Relaxed point defects in Sc13Y6Pt45 (R3m)

Each is one defect in a periodic cell, named by the atoms that it adds and removes. Nearby atoms may have rearranged, and its site needn't be the most stable one. Unless it was free, the lattice is the bulk crystal's, which may come from another functional.

One interstitial H atom (HPt45Sc13Y6), relaxed in r2SCAN with the lattice free:
65
Lattice="-5.7415 3.3149 9.355 -5.7415 -3.3149 -9.355 0 0 28.0651" pbc="T T T"
Pt -8.675 -0.043 0.032
Pt -2.801 -0.043 0.032
Pt -5.738 -1.653 2.354
Pt -7.222 0.786 2.444
Pt -4.255 0.786 2.444
Pt -7.214 -0.794 4.695
Pt -4.263 -0.794 4.695
Pt -5.738 1.638 4.736
Sc -8.537 1.698 4.837
Sc -2.94 1.698 4.837
Pt -8.589 0.001 6.974
Sc -5.738 -0.028 7.033
Pt -2.888 0.001 6.974
Pt -7.189 2.476 7.013
Pt -4.288 2.476 7.013
Pt -10.042 0.829 9.328
Pt -1.435 0.829 9.328
Pt -5.738 -1.594 9.367
Pt -7.177 0.906 9.387
Pt -4.3 0.906 9.387
H -5.738 3.314 11.019
Sc -5.738 1.428 11.585
Sc -8.843 1.521 11.684
Sc -2.634 1.521 11.684
Pt -7.185 -0.767 11.799
Pt -4.292 -0.767 11.799
Pt -7.203 2.468 13.76
Pt -4.274 2.468 13.76
Pt -8.558 0.016 14.05
Pt -2.919 0.016 14.05
Sc -5.738 -0.084 14.192
Y -5.738 3.314 16.236
Pt -7.182 0.809 16.329
Pt -4.295 0.809 16.329
Pt -5.738 -1.641 16.368
Pt -10.04 0.83 16.396
Pt -1.437 0.83 16.396
Pt -7.104 -0.866 18.742
Pt -4.373 -0.866 18.742
Y -8.619 1.65 18.724
Pt -5.738 1.653 18.683
Y -2.858 1.65 18.724
Sc -5.738 0.269 21.039
Pt -7.179 2.482 21.064
Pt -4.298 2.482 21.064
Pt -8.549 -0.023 21.154
Pt -2.927 -0.023 21.154
Pt -5.738 -1.625 23.115
Pt -10.029 0.837 23.446
Pt -7.185 0.774 23.405
Pt -4.292 0.774 23.405
Pt -1.448 0.837 23.446
Y -5.738 3.314 23.438
Pt -7.186 -0.814 25.684
Pt -4.291 -0.814 25.684
Sc -8.586 1.67 25.743
Sc -2.891 1.67 25.743
Pt -5.738 1.651 25.751
Y -5.738 0.01 28.079
Pt -7.23 2.453 28.077
Pt -4.247 2.453 28.077
Sc -9.847 0.942 30.295
Sc -1.63 0.942 30.295
Y -5.738 3.314 30.412
Sc -5.738 3.314 37.125
